Relaxed structures: I4/mcm Mo2B(001) on Fm-3m Cu(100)

1 cell of Mo2B(001) on 5 of Cu(100), with [100] along [01-3]; the film is strained by +2.0% and +2.0% in the plane and −1.6% along its normal. The learned potential PET-MAD placed the film on the substrate, for up to three pairs of terminations. DFT then relaxed up to 6 Å on each side of the interface, with the rest of the substrate held and the rest of the film rigid, and the same atoms of each slab alone.

The interface (10 B, 35 Cu and 20 Mo atoms), relaxed in r2SCAN+rVV10:
65
Lattice="2.5239 5.0479 0 -5.0479 2.5239 0 0 0 35.84" pbc="T T F"
Cu -2.524 2.523 6.651
Cu 0 2.523 6.651
Cu -2.524 5.047 6.651
Cu 0 5.047 6.651
Cu -2.524 7.57 6.651
Cu -1.263 1.261 8.369
Cu -3.787 3.784 8.369
Cu -1.263 3.784 8.369
Cu 1.261 3.784 8.369
Cu -1.263 6.308 8.369
Cu 0.001 0.001 10.147
Cu -2.523 2.525 10.147
Cu 0.001 2.525 10.147
Cu -2.523 5.049 10.147
Cu 0.001 5.049 10.147
Cu -1.262 1.262 11.9
Cu -3.786 3.786 11.9
Cu -1.262 3.786 11.9
Cu 1.262 3.786 11.9
Cu -1.262 6.31 11.9
Cu 0 0 13.664
Cu -2.523 2.521 13.675
Cu 0.003 2.525 13.675
Cu -2.526 5.047 13.675
Cu 0 5.051 13.675
Cu -1.25 1.25 15.443
Cu -3.796 3.774 15.442
Cu -1.261 3.786 15.415
Cu 1.274 3.797 15.443
Cu -1.273 6.321 15.443
Cu -2.549 2.504 17.19
Cu 0.021 2.497 17.189
Cu -2.543 5.074 17.189
Cu 0.028 5.068 17.19
Cu -5.047 2.524 17.374
B -1.26 3.786 18.438
Mo -1.215 1.612 19.322
Mo -3.434 3.741 19.322
Mo 0.914 3.83 19.321
Mo -1.305 5.959 19.322
B -1.26 3.786 20.28
B -5.046 2.524 20.638
Mo -0.049 2.139 21.622
Mo -2.907 2.575 21.622
Mo 0.387 4.997 21.622
Mo -2.471 5.433 21.622
B -5.046 2.524 22.678
B -1.26 3.786 22.919
Mo -1.236 1.689 23.957
Mo -3.356 3.762 23.958
Mo 0.837 3.81 23.957
Mo -1.285 5.882 23.957
B -1.261 3.785 25.073
B -5.046 2.523 25.154
Mo -0.038 2.101 26.317
Mo -2.945 2.561 26.317
Mo 0.425 5.006 26.319
Mo -2.482 5.471 26.317
B -1.26 3.784 27.484
B -2.521 7.57 27.48
Mo -1.225 1.706 28.575
Mo -3.333 3.747 28.573
Mo 0.816 3.816 28.574
Mo -1.293 5.859 28.573
B -1.26 3.782 29.267

The strained slab of I4/mcm Mo2B(001) alone (10 B and 20 Mo atoms), relaxed in r2SCAN+rVV10:
30
Lattice="2.5239 5.0479 0 -5.0479 2.5239 0 0 0 24" pbc="T T F"
B -1.257 3.787 6.676
Mo -1.224 1.694 7.396
Mo -3.35 3.754 7.397
Mo 0.836 3.819 7.396
Mo -1.29 5.879 7.396
B -5.043 2.525 8.55
B -1.257 3.787 8.513
Mo -0.037 2.096 9.66
Mo -2.948 2.567 9.66
Mo 0.434 5.006 9.66
Mo -2.477 5.478 9.66
B -5.043 2.525 10.809
B -1.257 3.787 10.9
Mo -1.233 1.69 12
Mo -3.353 3.763 12.001
Mo 0.84 3.811 12
Mo -1.282 5.883 12
B -1.258 3.786 13.117
B -5.043 2.524 13.197
Mo -0.034 2.102 14.361
Mo -2.942 2.562 14.36
Mo 0.429 5.007 14.362
Mo -2.479 5.471 14.36
B -5.042 2.523 15.524
B -1.257 3.785 15.528
Mo -1.222 1.707 16.618
Mo -3.33 3.748 16.616
Mo 0.819 3.817 16.617
Mo -1.29 5.86 16.616
B -1.257 3.783 17.311

The interface (10 B, 35 Cu and 20 Mo atoms), relaxed in r2SCAN+rVV10:
65
Lattice="2.5239 5.0479 0 -5.0479 2.5239 0 0 0 35.84" pbc="T T F"
Cu -2.524 2.523 6.681
Cu 0 2.523 6.681
Cu -2.524 5.047 6.681
Cu 0 5.047 6.681
Cu -2.524 7.57 6.681
Cu -1.263 1.261 8.399
Cu -3.787 3.784 8.399
Cu -1.263 3.784 8.399
Cu 1.261 3.784 8.399
Cu -1.263 6.308 8.399
Cu 0.001 0.001 10.177
Cu -2.523 2.525 10.177
Cu 0.001 2.525 10.177
Cu -2.523 5.049 10.177
Cu 0.001 5.049 10.177
Cu -1.262 1.262 11.931
Cu -3.786 3.786 11.931
Cu -1.262 3.786 11.931
Cu 1.262 3.786 11.931
Cu -1.262 6.31 11.931
Cu -2.528 2.528 13.706
Cu 0 2.525 13.697
Cu -2.519 5.046 13.706
Cu 2.522 5.044 13.706
Cu 0.003 5.053 13.706
Cu -1.256 1.278 15.468
Cu -3.799 3.793 15.468
Cu -1.248 3.783 15.468
Cu 1.258 3.774 15.468
Cu -1.261 6.311 15.478
Cu -0.009 0.011 17.223
Cu -2.515 2.537 17.224
Cu -2.531 5.04 17.223
Cu 0.012 5.043 17.223
Cu 0.001 2.527 17.345
Mo -1.552 1.324 19.318
Mo -3.844 3.499 19.317
Mo 1.556 3.731 19.317
Mo -1.201 4.083 19.318
B -1.26 6.315 20.258
B 0.002 2.529 20.664
Mo 0.055 0.384 21.605
Mo -2.143 2.477 21.605
Mo -0.05 4.674 21.605
Mo -2.9 5.106 21.605
B 0.002 2.529 22.646
B -1.26 6.315 22.916
Mo -1.664 1.295 23.941
Mo -3.811 3.387 23.941
Mo 1.669 3.764 23.941
Mo -1.232 4.196 23.941
B 0.002 2.529 25.102
B -1.259 6.315 25.106
Mo 0.031 0.435 26.278
Mo -2.09 2.501 26.278
Mo -0.028 4.622 26.279
Mo -2.952 5.082 26.277
B 0.003 2.529 27.399
B -1.26 6.315 27.398
Mo -1.692 1.297 28.579
Mo -3.815 3.362 28.576
Mo 1.695 3.762 28.576
Mo -1.23 4.224 28.578
B 0.001 2.528 29.221
B -1.261 6.316 29.222

The strained slab of I4/mcm Mo2B(001) alone (10 B and 20 Mo atoms), relaxed in r2SCAN+rVV10:
30
Lattice="2.5239 5.0479 0 -5.0479 2.5239 0 0 0 23.04" pbc="T T F"
Mo -1.824 1.278 6.597
Mo -3.789 3.231 6.598
Mo 1.829 3.79 6.598
Mo -1.253 4.359 6.598
B 0.003 2.534 7.364
B -1.259 6.32 7.873
Mo 0.034 0.501 8.818
Mo -2.03 2.502 8.818
Mo -0.027 4.567 8.817
Mo -3.011 5.088 8.817
B -1.259 6.32 9.892
B 0.004 2.534 10.14
Mo -1.708 1.281 11.171
Mo -3.791 3.347 11.171
Mo 1.715 3.788 11.171
Mo -1.25 4.246 11.171
B 0.004 2.534 12.325
B -1.258 6.321 12.329
Mo 0.032 0.441 13.501
Mo -2.089 2.506 13.501
Mo -0.027 4.627 13.501
Mo -2.95 5.087 13.5
B 0.004 2.534 14.622
B -1.258 6.32 14.62
Mo -1.69 1.302 15.801
Mo -3.814 3.367 15.799
Mo 1.696 3.767 15.798
Mo -1.228 4.229 15.8
B 0.003 2.533 16.444
B -1.26 6.321 16.445

The interface (10 B, 35 Cu and 20 Mo atoms), relaxed in r2SCAN+rVV10:
65
Lattice="2.5239 5.0479 0 -5.0479 2.5239 0 0 0 35.84" pbc="T T F"
Cu -2.524 2.523 6.918
Cu 0 2.523 6.918
Cu -2.524 5.047 6.918
Cu 0 5.047 6.918
Cu -2.524 7.57 6.918
Cu -1.263 1.261 8.636
Cu -3.787 3.784 8.636
Cu -1.263 3.784 8.636
Cu 1.261 3.784 8.636
Cu -1.263 6.308 8.636
Cu 0.001 0.001 10.414
Cu -2.523 2.525 10.414
Cu 0.001 2.525 10.414
Cu -2.523 5.049 10.414
Cu 0.001 5.049 10.414
Cu -1.262 1.262 12.167
Cu -3.786 3.786 12.167
Cu -1.262 3.786 12.167
Cu 1.262 3.786 12.167
Cu -1.262 6.31 12.167
Cu 0.002 2.527 13.935
Cu -2.526 5.049 13.935
Cu 0.003 5.047 13.935
Cu -2.525 7.569 13.935
Cu -2.523 2.524 13.959
Cu -1.244 1.238 15.706
Cu -3.802 3.811 15.707
Cu -1.237 3.803 15.706
Cu 1.263 3.786 15.729
Cu -1.285 6.293 15.706
Cu -2.523 2.524 17.343
Cu -5.019 2.541 17.546
Cu -0.026 2.508 17.547
Cu -2.506 5.021 17.546
Cu -0.014 5.076 17.546
B 1.264 3.787 18.857
B -2.521 2.526 19.246
Mo -1.258 0.857 19.769
Mo -0.853 3.789 19.769
Mo -3.785 4.194 19.769
Mo -1.666 6.31 19.769
B 1.265 3.787 20.802
B -2.521 2.526 21.033
Mo -4.649 2.487 22.09
Mo -0.393 2.564 22.09
Mo -2.56 4.653 22.089
Mo 0.042 5.446 22.089
B -2.521 2.526 23.201
B 1.265 3.788 23.339
Mo -1.283 0.835 24.415
Mo -0.829 3.763 24.414
Mo -3.76 4.218 24.415
Mo -1.689 6.335 24.414
B -2.521 2.525 25.531
B 1.265 3.786 25.537
Mo -4.606 2.47 26.778
Mo -0.439 2.579 26.78
Mo -2.578 4.608 26.784
Mo 0.056 5.489 26.782
B -2.531 2.526 28.139
B 1.261 3.79 28.123
Mo -1.276 0.842 28.989
Mo -0.834 3.761 28.986
Mo -3.779 4.218 28.989
Mo -1.692 6.326 28.985

The strained slab of I4/mcm Mo2B(001) alone (10 B and 20 Mo atoms), relaxed in r2SCAN+rVV10:
30
Lattice="2.5239 5.0479 0 -5.0479 2.5239 0 0 0 23.04" pbc="T T F"
B -2.518 2.527 6.559
B 1.268 3.789 6.561
Mo -1.294 0.832 7.242
Mo -0.823 3.751 7.241
Mo -3.742 4.223 7.241
Mo -1.689 6.351 7.242
B -2.518 2.527 8.423
B 1.268 3.789 8.428
Mo -4.604 2.479 9.555
Mo -0.432 2.575 9.555
Mo -2.566 4.612 9.554
Mo 0.054 5.489 9.554
B -2.518 2.527 10.765
B 1.268 3.789 10.752
Mo -1.28 0.836 11.879
Mo -0.826 3.765 11.878
Mo -3.756 4.219 11.878
Mo -1.686 6.337 11.878
B -2.518 2.526 12.994
B 1.268 3.788 13.001
Mo -4.603 2.471 14.242
Mo -0.435 2.581 14.243
Mo -2.574 4.609 14.247
Mo 0.06 5.49 14.245
B -2.528 2.527 15.603
B 1.264 3.791 15.586
Mo -0.83 3.763 16.449
Mo -1.689 6.328 16.449
Mo -1.273 0.844 16.453
Mo -3.776 4.219 16.453
